Relaxed structures: bilayer GaSiTe

The layers stand free in vacuum.

One layer alone (2 Ga, 2 Si and 2 Te atoms), relaxed in r2SCAN+rVV10:
6
Lattice="3.9813 0 0 -1.9907 3.4479 0 0 0 34.56" pbc="T T F"
Te 0 2.299 19.053
Ga 1.991 1.149 20.344
Si 1.991 1.149 22.734
Si 0 0 23.456
Ga 0 0 25.845
Te 0 2.299 27.137
